Relaxed structures from a DFT study of a Ge dangling bond (backed by three Ge) near the interface of GeO2 on Ge(001)

They can include metastable forms and reference structures, such as a clean host or a free molecule. Learned potentials proposed many of the starting structures, and made any amorphous part.

A reaction's end (Ge124H7O63, charge -1), relaxed in r2SCAN:
194
Lattice="11.3532 0 0 0 11.3532 0 0.4811 -0.3806 28.5721" pbc="T T T"
O 4.972 4.867 0.1
H 4.33 9.295 0.051
O 5.783 0.57 0.569
O 3.149 2.828 0.813
O 8.571 8.229 0.772
H 11.128 5.422 0.991
Ge 7.206 1.362 1.308
Ge 2.025 7.436 1.296
Ge 9.756 9.472 1.306
Ge 1.968 1.649 1.458
Ge 4.267 4.036 1.502
Ge 10.17 4.36 1.53
Ge 3.853 9.173 1.481
Ge 7.442 7.117 1.649
Ge 8.593 11.185 2.647
Ge 0.185 8.397 2.654
Ge 3.049 11.178 2.714
Ge 0.169 2.751 2.756
Ge 5.908 2.792 2.813
Ge 2.933 5.631 2.752
Ge 5.724 8.357 2.85
Ge 8.73 5.599 3.017
Ge 10.059 1.261 4.087
Ge 1.511 9.879 4.148
Ge 4.484 1.261 4.151
Ge 1.538 4.197 4.195
Ge 7.175 9.858 4.169
Ge 7.248 4.169 4.307
Ge 4.388 6.908 4.274
Ge 10.204 7.045 4.257
Ge 3.01 2.721 5.526
Ge 8.693 2.689 5.597
Ge 2.947 8.419 5.579
Ge 8.666 8.45 5.558
Ge 0.101 11.252 5.59
Ge 5.803 5.542 5.708
Ge 0.183 5.583 5.68
Ge 5.839 11.258 5.653
Ge 1.561 1.33 6.965
Ge 10.087 4.138 7.029
Ge 7.262 7.024 7.006
Ge 4.384 9.825 7.013
Ge 10.054 9.833 7.034
Ge 7.269 1.308 7.053
Ge 4.382 4.096 7.058
Ge 1.588 7 7.069
Ge 2.964 -0.093 8.404
Ge 0.164 2.725 8.43
Ge 8.658 5.583 8.414
Ge 5.823 8.416 8.429
Ge 11.487 8.409 8.45
Ge 5.832 2.711 8.462
Ge 2.988 5.553 8.468
Ge 8.653 11.232 8.471
Ge 10.094 1.298 9.842
Ge 7.242 4.179 9.838
Ge 1.57 9.838 9.843
Ge 4.385 1.297 9.856
Ge 1.557 4.135 9.885
Ge 4.417 6.991 9.852
Ge 10.056 6.987 9.868
Ge 7.214 9.827 9.893
Ge 8.684 2.757 11.209
Ge 5.767 -0.119 11.301
Ge 11.492 -0.132 11.261
Ge 2.993 2.709 11.303
Ge 5.812 5.572 11.267
Ge 11.484 5.566 11.272
Ge 3.007 8.431 11.258
Ge 8.635 8.402 11.306
Ge 7.218 1.373 12.593
Ge 1.559 7.027 12.638
Ge 1.58 1.229 12.694
Ge 10.087 4.118 12.682
Ge 4.412 4.161 12.71
Ge 7.217 6.95 12.713
Ge 10.112 9.802 12.708
Ge 4.383 9.813 12.788
Ge 8.65 -0.024 13.955
Ge 5.824 2.718 14.114
Ge 11.586 2.723 14.055
Ge 2.957 5.623 14.053
Ge 8.692 5.569 14.072
Ge 11.437 8.278 14.143
Ge 5.82 8.376 14.194
Ge 2.885 11.162 14.243
Ge 10.107 1.323 15.399
Ge 7.23 9.986 15.414
Ge 4.31 1.345 15.522
Ge 7.251 4.179 15.509
Ge 1.522 4.262 15.481
Ge 4.258 7.03 15.606
Ge 9.767 7.16 15.574
Ge 1.444 9.664 15.724
Ge 11.136 5.474 16.709
Ge 5.767 -0.062 16.826
Ge 8.95 2.957 16.777
Ge 3.244 3.134 16.839
Ge 5.64 5.469 16.836
Ge 10.956 10.899 16.817
Ge 8.808 9.779 17.216
O 10.112 4.146 17.342
Ge 2.912 8.316 17.322
O 4.52 4.223 17.457
H 6.591 0.846 17.74
H 0.501 5.879 17.98
O 8.961 8.186 18.027
O 6.346 6.442 18.16
O 8.506 2.2 18.336
O 2.631 2.414 18.344
H 8.239 10.661 18.35
Ge 4.631 9.751 18.37
O 11.195 0.272 18.461
O 2.256 7.199 18.648
O 3.855 11.046 19.306
O 6.755 3.961 19.538
O 5.636 8.827 19.54
O 1.157 9.427 19.492
Ge 6.383 7.25 19.709
Ge 9.388 8.129 19.713
Ge 8.259 3.074 19.819
O 10.814 7.106 19.843
Ge 1.118 7.727 19.89
Ge 11.282 10.614 19.875
Ge 2.65 3.001 19.979
O 3.836 4.257 20.233
O 1.109 3.763 20.267
O 9.603 4.099 20.262
O 9.828 9.726 20.335
O 7.972 7.451 20.463
Ge 5.502 4.465 20.674
Ge 3.945 0.263 20.936
O 5.635 6.193 20.916
O 0.582 0.24 21.128
O 2.936 1.677 21.083
O 8.014 1.945 21.131
Ge 11.025 3.846 21.244
O 5.594 0.687 21.349
O 1.502 7.438 21.585
O 3.468 10.287 21.959
Ge 6.548 1.948 22.082
O 5.836 3.553 22.136
O 10.776 2.514 22.329
O 11.106 5.205 22.304
Ge 11.4 0.924 22.626
O 5.678 8.458 22.573
Ge 0.54 6.642 22.836
O 10.13 -0.083 23.224
Ge 4.424 9.541 23.206
O 10.505 7.501 23.556
O 6.969 1.584 23.725
O 3.415 2.872 23.671
O 7.736 6.465 23.672
O 1.366 0.93 23.771
Ge 6.145 7.221 23.753
O 4.713 6.176 23.987
H 3.913 3.601 24.061
O 1.742 6.257 24.057
O 3.254 8.656 24.155
O 5.044 10.86 24.177
Ge 6.586 0.152 24.637
Ge 2.109 2.249 24.639
Ge 9.272 6.74 24.58
Ge 3.246 6.974 24.621
O 7.947 10.406 24.596
O 0.907 3.498 24.837
Ge 9.566 -0.274 24.869
O 10.016 5.259 25.154
O 6.07 8.274 25.165
O 10.477 9.769 25.564
H 9.577 0.996 25.695
Ge 11.244 4.322 25.978
O 8.769 7.659 26
O 2.791 1.587 26.106
O 6.455 0.705 26.295
O 3.171 6.767 26.361
Ge 7.129 8.031 26.518
O 1.698 10.222 26.455
O 10.391 3.026 26.811
O 0.489 7.734 26.903
Ge 11.541 9.451 26.884
Ge 2.664 0.162 27.093
O 0.927 5.1 27.166
O 6.427 6.612 27.249
Ge 1.769 6.638 27.439
O 4.215 10.77 27.422
O 6.935 9.469 27.498
Ge 5.953 10.947 27.537
O 8.086 4.324 27.658
Ge 9.347 3.224 28.218
Ge 6.939 5.419 28.431
O 10.816 9.915 28.412
O 1.788 0.602 28.54
O 8.615 1.638 28.513

A reaction's end (Ge124H7O63, charge -1), relaxed in r2SCAN:
194
Lattice="11.3532 0 0 0 11.3532 0 0.4811 -0.3806 28.5721" pbc="T T T"
H 4.354 9.273 0.05
O 5.006 4.839 0.101
O 5.796 0.574 0.573
O 3.165 2.83 0.811
O 8.576 8.23 0.781
H 11.146 5.426 1.011
Ge 7.218 1.37 1.307
Ge 2.03 7.434 1.281
Ge 9.759 9.474 1.307
Ge 1.97 1.653 1.431
Ge 4.283 4.031 1.506
Ge 10.184 4.358 1.527
Ge 3.864 9.165 1.476
Ge 7.452 7.113 1.656
Ge 8.604 11.189 2.647
Ge 2.945 5.632 2.743
Ge 0.195 8.397 2.651
Ge 3.054 11.178 2.693
Ge 0.183 2.749 2.753
Ge 5.919 2.789 2.823
Ge 5.734 8.355 2.853
Ge 8.743 5.595 3.022
Ge 4.491 1.254 4.15
Ge 10.074 1.26 4.086
Ge 1.526 9.879 4.142
Ge 1.555 4.196 4.192
Ge 7.188 9.857 4.169
Ge 7.263 4.166 4.314
Ge 4.399 6.905 4.273
Ge 10.219 7.045 4.263
Ge 3.025 2.722 5.531
Ge 8.711 2.686 5.6
Ge 2.964 8.421 5.576
Ge 8.68 8.456 5.568
Ge 0.117 11.253 5.588
Ge 5.816 5.543 5.711
Ge 0.204 5.582 5.683
Ge 5.854 11.254 5.655
Ge 1.574 1.329 6.968
Ge 10.107 4.134 7.03
Ge 7.276 7.023 7.011
Ge 4.404 9.818 7.016
Ge 10.071 9.843 7.043
Ge 7.288 1.305 7.056
Ge 4.4 4.098 7.066
Ge 1.612 7.003 7.071
Ge 2.982 -0.096 8.399
Ge 0.185 2.728 8.44
Ge 8.674 5.576 8.412
Ge 0.151 8.408 8.447
Ge 5.846 8.414 8.443
Ge 8.68 -0.104 8.493
Ge 5.852 2.708 8.464
Ge 3.015 5.563 8.483
Ge 7.267 4.171 9.842
Ge 1.592 9.832 9.836
Ge 4.4 1.292 9.851
Ge 10.127 1.315 9.882
Ge 1.585 4.136 9.892
Ge 4.456 6.984 9.886
Ge 10.081 6.976 9.859
Ge 7.243 9.827 9.899
Ge 8.7 2.778 11.247
Ge 0.198 -0.128 11.278
Ge 5.779 -0.121 11.292
Ge 3.023 2.715 11.303
Ge 5.859 5.548 11.302
Ge 11.501 5.563 11.278
Ge 3.032 8.443 11.264
Ge 8.67 8.387 11.297
Ge 7.207 1.385 12.589
Ge 1.6 7.004 12.631
Ge 1.639 1.244 12.716
Ge 4.437 4.14 12.743
Ge 10.104 4.154 12.733
Ge 7.238 6.98 12.731
Ge 10.128 9.809 12.687
Ge 4.391 9.835 12.79
Ge 8.604 -0.068 13.909
Ge 11.574 2.675 14.063
Ge 2.983 5.603 14.078
Ge 8.681 5.595 14.147
Ge 0.247 8.387 14.117
Ge 5.839 2.69 14.169
Ge 5.812 8.393 14.177
Ge 3.025 -0.094 14.301
Ge 10.072 1.232 15.352
Ge 7.239 9.944 15.415
Ge 1.648 4.096 15.464
Ge 10.185 6.961 15.538
Ge 7.269 4.152 15.556
Ge 4.28 7.035 15.611
Ge 4.614 1.185 15.744
Ge 1.595 9.758 15.723
Ge 9.147 8.943 16.528
Ge 10.905 10.736 16.689
Ge 8.973 2.875 16.772
Ge 3.368 3.008 16.882
Ge 11.378 5.26 16.851
Ge 5.643 5.456 16.858
Ge 6.36 0.071 17.178
O 10.133 4.086 17.313
Ge 3.032 8.442 17.309
O 4.479 4.268 17.509
H 0.628 5.657 18.179
O 6.419 6.406 18.158
O 8.45 8.78 18.168
O 10.824 0.127 18.322
O 8.514 2.146 18.328
Ge 4.863 9.808 18.321
O 2.501 2.495 18.353
O 2.164 7.444 18.601
O 3.92 11.036 19.226
O 10.739 7.461 19.35
O 6.719 3.863 19.529
O 5.537 8.739 19.615
Ge 6.382 7.218 19.711
Ge 9.242 8.349 19.656
O 1.147 9.742 19.711
Ge 8.239 3.006 19.807
Ge 1.015 8 19.805
Ge 11.094 10.771 19.88
Ge 2.587 2.961 20.027
O 9.594 4.032 20.198
O 3.835 4.148 20.308
O 1.104 3.778 20.44
O 7.99 7.425 20.433
O 9.764 9.798 20.503
Ge 5.505 4.404 20.689
Ge 3.926 0.225 20.862
O 11.444 0.736 20.937
O 5.649 6.131 20.899
O 2.79 1.538 21.019
O 8.029 1.898 21.145
O 5.533 0.761 21.291
Ge 10.946 3.904 21.291
O 1.286 7.58 21.489
H 7.215 10.177 21.758
O 3.481 10.246 21.896
H 7.896 10.427 21.914
Ge 6.552 1.92 22.086
O 10.891 5.426 22.105
O 5.898 3.548 22.173
Ge 11.202 1.091 22.624
O 10.692 2.755 22.579
O 5.65 8.39 22.568
Ge 0.436 6.735 22.774
O 10.009 0.001 23.236
Ge 4.404 9.5 23.162
O 3.38 2.797 23.563
O 10.456 7.572 23.605
O 1.239 0.953 23.685
O 6.973 1.517 23.718
O 7.705 6.429 23.703
Ge 6.108 7.174 23.77
H 3.883 3.532 23.934
O 1.696 6.255 23.902
O 4.667 6.138 23.977
O 3.215 8.633 24.107
O 5.031 10.81 24.14
Ge 6.56 0.101 24.638
Ge 2.079 2.211 24.563
Ge 9.246 6.738 24.592
Ge 3.181 6.944 24.551
O 7.93 10.363 24.688
Ge 9.532 -0.263 24.905
O 0.998 3.544 24.874
O 10.041 5.258 25.102
O 6.035 8.242 25.171
O 10.513 9.802 25.538
H 9.537 0.992 25.753
O 2.795 1.492 25.989
Ge 11.243 4.316 25.964
O 8.75 7.651 26.019
O 6.393 0.695 26.28
O 3.086 6.725 26.287
Ge 7.105 8.028 26.521
O 1.725 10.15 26.506
O 10.382 3.014 26.778
O 11.789 7.72 26.911
Ge 11.528 9.441 26.886
Ge 2.655 0.147 27.075
O 0.866 5.102 27.197
O 6.409 6.616 27.273
Ge 1.732 6.632 27.425
O 6.912 9.467 27.5
O 4.197 10.781 27.484
Ge 5.938 10.948 27.548
O 8.119 4.353 27.646
Ge 9.362 3.23 28.203
Ge 6.954 5.418 28.435
O 10.796 9.922 28.406
O 1.771 0.673 28.491
O 8.611 1.655 28.505

A reaction's end (Ge124H7O63, charge -1), relaxed in r2SCAN:
194
Lattice="11.3532 0 0 0 11.3532 0 0.4811 -0.3806 28.5721" pbc="T T T"
O 4.995 4.828 0.103
H 4.339 9.281 0.059
O 5.779 0.574 0.582
O 3.15 2.829 0.812
O 8.564 8.229 0.781
H 11.131 5.426 1.012
Ge 7.204 1.37 1.314
Ge 2.021 7.439 1.29
Ge 9.749 9.473 1.31
Ge 1.96 1.653 1.441
Ge 4.269 4.028 1.51
Ge 10.172 4.359 1.535
Ge 3.855 9.171 1.487
Ge 7.442 7.114 1.663
Ge 8.595 11.19 2.648
Ge 2.935 5.634 2.748
Ge 0.184 8.399 2.656
Ge 3.045 11.182 2.705
Ge 0.173 2.751 2.759
Ge 5.907 2.793 2.827
Ge 5.725 8.357 2.86
Ge 8.734 5.599 3.029
Ge 10.064 1.261 4.088
Ge 1.516 9.88 4.149
Ge 4.484 1.26 4.157
Ge 1.546 4.199 4.197
Ge 7.181 9.861 4.173
Ge 7.249 4.17 4.316
Ge 4.387 6.907 4.279
Ge 10.211 7.047 4.269
Ge 3.019 2.729 5.536
Ge 8.702 2.691 5.597
Ge 2.955 8.425 5.584
Ge 8.672 8.459 5.572
Ge 0.108 11.257 5.592
Ge 5.805 5.545 5.715
Ge 0.195 5.584 5.69
Ge 5.848 11.259 5.658
Ge 1.567 1.335 6.968
Ge 10.094 4.134 7.032
Ge 7.266 7.027 7.012
Ge 4.398 9.828 7.018
Ge 10.065 9.846 7.048
Ge 7.282 1.312 7.059
Ge 4.393 4.101 7.076
Ge 1.604 7.004 7.077
Ge 2.982 -0.08 8.4
Ge 0.181 2.736 8.438
Ge 8.66 5.576 8.411
Ge 5.835 8.419 8.441
Ge 8.675 -0.096 8.495
Ge 5.85 2.711 8.472
Ge 3.005 5.567 8.49
Ge 0.143 8.411 8.452
Ge 1.589 9.845 9.827
Ge 4.376 1.322 9.863
Ge 10.127 1.323 9.882
Ge 1.581 4.13 9.899
Ge 7.243 4.197 9.852
Ge 4.457 6.985 9.883
Ge 10.063 6.978 9.857
Ge 7.233 9.836 9.893
Ge 8.7 2.8 11.235
Ge 3.02 8.442 11.247
Ge 0.202 -0.125 11.278
Ge 5.764 -0.109 11.279
Ge 3.07 2.791 11.341
Ge 5.782 5.507 11.325
Ge 11.492 5.565 11.27
Ge 8.66 8.396 11.294
Ge 7.249 1.351 12.552
Ge 1.605 6.994 12.62
Ge 1.649 1.276 12.685
Ge 10.112 4.153 12.738
Ge 7.21 6.964 12.687
Ge 10.166 9.772 12.681
Ge 4.386 9.826 12.771
Ge 4.584 4.012 12.898
Ge 8.674 -0.069 13.867
Ge 3.025 5.575 13.986
Ge 0.239 2.678 14.075
Ge 8.683 5.629 14.118
Ge 0.257 8.354 14.113
Ge 5.786 8.355 14.153
Ge 2.978 -0.121 14.256
Ge 6.281 2.347 14.563
Ge 7.318 9.863 15.305
Ge 10.061 1.267 15.361
H 7.296 1.427 15.437
Ge 1.656 4.162 15.428
Ge 10.183 6.953 15.545
Ge 7.342 4.268 15.635
Ge 4.229 7.008 15.596
Ge 4.457 1.194 15.726
Ge 1.551 9.763 15.717
Ge 9.17 8.936 16.553
Ge 10.884 10.771 16.7
Ge 9.033 2.946 16.813
Ge 3.311 3.048 16.889
Ge 11.409 5.277 16.861
Ge 5.615 5.476 16.88
Ge 6.022 11.083 16.936
Ge 2.947 8.392 17.285
O 10.305 4.01 17.42
O 4.527 4.205 17.506
H 6.88 0.576 17.873
H 0.702 5.74 18.145
O 6.322 6.432 18.217
O 8.405 8.784 18.167
O 10.81 0.154 18.335
O 8.498 2.169 18.331
O 2.475 2.516 18.37
Ge 4.71 9.679 18.405
O 2.111 7.443 18.623
O 3.93 11.049 19.243
O 10.681 7.483 19.377
O 6.722 3.877 19.563
Ge 9.19 8.386 19.669
O 5.458 8.715 19.711
O 1.097 9.745 19.725
Ge 8.239 3.008 19.825
Ge 6.337 7.208 19.784
Ge 0.962 8.006 19.824
Ge 11.055 10.793 19.896
Ge 2.589 2.974 20.045
O 9.586 4.035 20.229
O 3.832 4.176 20.293
O 1.11 3.773 20.495
O 7.95 7.463 20.465
O 9.69 9.852 20.5
Ge 5.497 4.39 20.722
Ge 3.947 0.216 20.892
O 11.462 0.743 20.952
O 2.854 1.563 21.04
O 5.66 6.109 20.988
O 8.027 1.88 21.145
O 5.58 0.662 21.341
Ge 10.939 3.901 21.321
O 1.257 7.581 21.499
O 3.468 10.236 21.906
Ge 6.559 1.885 22.099
O 10.878 5.424 22.13
O 5.858 3.49 22.183
Ge 11.207 1.091 22.641
O 10.666 2.746 22.599
O 5.675 8.418 22.588
Ge 0.424 6.735 22.795
O 10.029 -0.02 23.237
Ge 4.403 9.502 23.175
O 3.378 2.821 23.588
O 10.447 7.574 23.625
O 1.256 0.967 23.685
O 6.983 1.504 23.733
O 7.701 6.431 23.715
Ge 6.108 7.182 23.78
O 1.695 6.254 23.907
H 3.901 3.531 23.98
O 4.666 6.145 23.974
O 3.213 8.629 24.11
O 5.009 10.82 24.157
Ge 6.551 0.088 24.648
Ge 2.078 2.224 24.581
Ge 9.238 6.737 24.612
Ge 3.179 6.942 24.56
O 7.913 10.341 24.634
Ge 9.512 -0.283 24.892
O 0.98 3.545 24.88
O 10.034 5.256 25.114
O 6.023 8.239 25.19
O 10.482 9.788 25.55
H 9.489 0.972 25.739
O 2.789 1.51 26.01
Ge 11.233 4.315 25.979
O 8.736 7.643 26.039
O 6.41 0.677 26.292
O 3.085 6.717 26.294
Ge 7.091 8.018 26.541
O 1.7 10.177 26.483
O 10.373 3.011 26.79
O 11.796 7.725 26.901
Ge 11.518 9.444 26.886
Ge 2.645 0.151 27.081
O 0.86 5.105 27.205
O 6.391 6.608 27.287
Ge 1.729 6.634 27.433
O 6.907 9.462 27.512
O 4.189 10.774 27.468
Ge 5.929 10.94 27.56
O 8.11 4.353 27.651
Ge 9.35 3.228 28.213
Ge 6.942 5.411 28.448
O 10.795 9.918 28.41
O 1.765 0.657 28.503
O 8.595 1.653 28.509

A reaction's end (Ge124H7O63, charge -1), relaxed in r2SCAN:
194
Lattice="11.3532 0 0 0 11.3532 0 0.4811 -0.3806 28.5721" pbc="T T T"
O 5.006 4.826 0.104
H 4.348 9.28 0.054
O 5.787 0.569 0.581
O 3.162 2.822 0.812
O 8.577 8.222 0.78
H 11.141 5.42 1.009
Ge 7.213 1.363 1.313
Ge 2.032 7.432 1.288
Ge 9.762 9.465 1.311
Ge 1.973 1.646 1.441
Ge 4.281 4.022 1.511
Ge 10.183 4.353 1.534
Ge 3.865 9.165 1.483
Ge 7.455 7.108 1.663
Ge 8.607 11.184 2.645
Ge 2.946 5.628 2.748
Ge 0.196 8.392 2.657
Ge 3.056 11.174 2.705
Ge 0.185 2.744 2.757
Ge 5.918 2.786 2.828
Ge 5.737 8.352 2.857
Ge 8.746 5.592 3.029
Ge 10.076 1.254 4.085
Ge 1.528 9.873 4.149
Ge 4.495 1.251 4.158
Ge 1.556 4.192 4.196
Ge 7.194 9.855 4.17
Ge 7.264 4.163 4.317
Ge 4.4 6.903 4.277
Ge 10.224 7.04 4.27
Ge 3.027 2.719 5.534
Ge 8.717 2.684 5.598
Ge 2.969 8.418 5.585
Ge 8.686 8.456 5.569
Ge 0.117 11.248 5.59
Ge 5.82 5.543 5.713
Ge 0.206 5.575 5.691
Ge 5.859 11.25 5.658
Ge 1.575 1.325 6.968
Ge 10.105 4.129 7.037
Ge 7.281 7.026 7.01
Ge 4.411 9.82 7.022
Ge 10.074 9.842 7.049
Ge 7.297 1.302 7.056
Ge 4.402 4.098 7.066
Ge 1.612 7.001 7.076
Ge 2.978 -0.099 8.4
Ge 0.181 2.716 8.441
Ge 8.68 5.588 8.413
Ge 5.861 8.423 8.445
Ge 8.685 -0.103 8.499
Ge 5.86 2.707 8.457
Ge 3.017 5.56 8.484
Ge 0.153 8.405 8.453
Ge 4.408 1.291 9.838
Ge 7.273 4.175 9.832
Ge 1.582 9.839 9.841
Ge 10.152 1.288 9.898
Ge 1.582 4.125 9.884
Ge 4.469 6.987 9.87
Ge 10.07 6.992 9.873
Ge 7.275 9.811 9.913
Ge 8.718 2.782 11.226
Ge 3.03 8.435 11.241
Ge 5.792 -0.126 11.272
Ge 3.032 2.716 11.292
Ge 5.854 5.548 11.291
Ge 11.499 5.563 11.261
Ge 11.499 11.147 11.325
Ge 8.743 8.452 11.355
Ge 7.129 1.48 12.533
Ge 1.585 7.016 12.609
Ge 1.636 1.223 12.667
Ge 4.383 4.197 12.734
Ge 10.1 4.167 12.726
Ge 7.261 6.98 12.688
Ge 4.383 9.837 12.76
Ge 9.989 9.97 12.895
Ge 0.262 2.694 14.011
Ge 11.572 8.413 14.029
Ge 5.804 2.777 14.137
Ge 2.935 5.63 14.066
Ge 5.778 8.344 14.111
Ge 8.677 5.61 14.151
Ge 2.988 -0.122 14.272
Ge 8.229 0.412 14.357
Ge 7.275 9.794 15.347
H 7.349 1.315 15.386
Ge 10.197 1.308 15.401
Ge 1.626 4.111 15.465
Ge 10.237 6.967 15.495
Ge 4.531 1.248 15.649
Ge 7.295 4.145 15.567
Ge 4.277 7.004 15.605
Ge 1.571 9.706 15.688
Ge 9.196 8.924 16.516
Ge 10.924 10.738 16.678
Ge 9.045 2.926 16.807
Ge 3.335 3.025 16.892
Ge 11.376 5.293 16.862
Ge 5.651 5.438 16.864
Ge 5.997 11.076 16.938
Ge 2.952 8.365 17.284
O 10.076 4.225 17.417
O 4.481 4.25 17.512
H 6.883 0.555 17.863
H 0.698 5.707 18.147
O 8.445 8.774 18.138
O 6.345 6.429 18.182
O 10.82 0.118 18.317
O 8.502 2.172 18.332
O 2.514 2.468 18.372
Ge 4.662 9.704 18.413
O 2.121 7.403 18.615
O 3.874 11.044 19.28
O 10.689 7.444 19.38
O 6.701 3.872 19.544
Ge 9.203 8.363 19.648
Ge 6.338 7.211 19.747
O 5.472 8.726 19.676
O 1.106 9.707 19.702
Ge 8.224 3.016 19.819
Ge 0.971 7.97 19.816
Ge 11.069 10.76 19.88
Ge 2.583 2.965 20.039
O 9.565 4.042 20.247
O 3.81 4.179 20.3
O 1.077 3.749 20.426
O 7.947 7.459 20.438
O 9.705 9.824 20.489
Ge 5.482 4.397 20.706
Ge 3.923 0.223 20.922
O 11.49 0.705 20.937
O 5.644 6.119 20.949
O 2.839 1.577 21.07
O 8.008 1.883 21.134
O 5.561 0.671 21.348
Ge 10.937 3.886 21.31
O 1.273 7.556 21.493
O 3.456 10.242 21.94
Ge 6.546 1.896 22.095
O 10.905 5.395 22.145
O 5.854 3.506 22.171
Ge 11.232 1.065 22.623
O 10.681 2.715 22.576
O 5.673 8.42 22.589
Ge 0.44 6.719 22.795
O 10.055 -0.046 23.223
Ge 4.407 9.503 23.194
O 3.39 2.822 23.599
O 10.461 7.561 23.619
O 1.274 0.955 23.678
O 6.977 1.517 23.73
O 7.71 6.434 23.706
Ge 6.118 7.184 23.778
O 1.71 6.247 23.911
H 3.906 3.533 23.998
O 4.68 6.142 23.973
O 3.224 8.624 24.132
O 5.02 10.821 24.171
Ge 6.563 0.098 24.648
Ge 2.083 2.218 24.58
Ge 9.247 6.732 24.607
Ge 3.193 6.934 24.567
O 7.925 10.351 24.624
Ge 9.53 -0.287 24.879
O 0.974 3.532 24.869
O 10.034 5.248 25.114
O 6.035 8.238 25.189
O 10.486 9.781 25.552
H 9.517 0.976 25.714
O 2.788 1.51 26.015
Ge 11.237 4.307 25.975
O 8.747 7.639 26.034
O 6.429 0.681 26.294
O 3.1 6.7 26.299
Ge 7.103 8.016 26.54
O 1.708 10.173 26.478
O 10.38 3.004 26.789
O 0.457 7.717 26.892
Ge 11.529 9.436 26.883
Ge 2.655 0.145 27.079
O 0.868 5.096 27.199
O 6.403 6.607 27.288
Ge 1.738 6.623 27.432
O 6.922 9.462 27.508
O 4.202 10.77 27.456
Ge 5.941 10.939 27.555
O 8.12 4.349 27.651
Ge 9.358 3.222 28.214
Ge 6.953 5.407 28.448
O 10.809 9.908 28.41
O 1.779 0.645 28.506
O 8.603 1.648 28.509
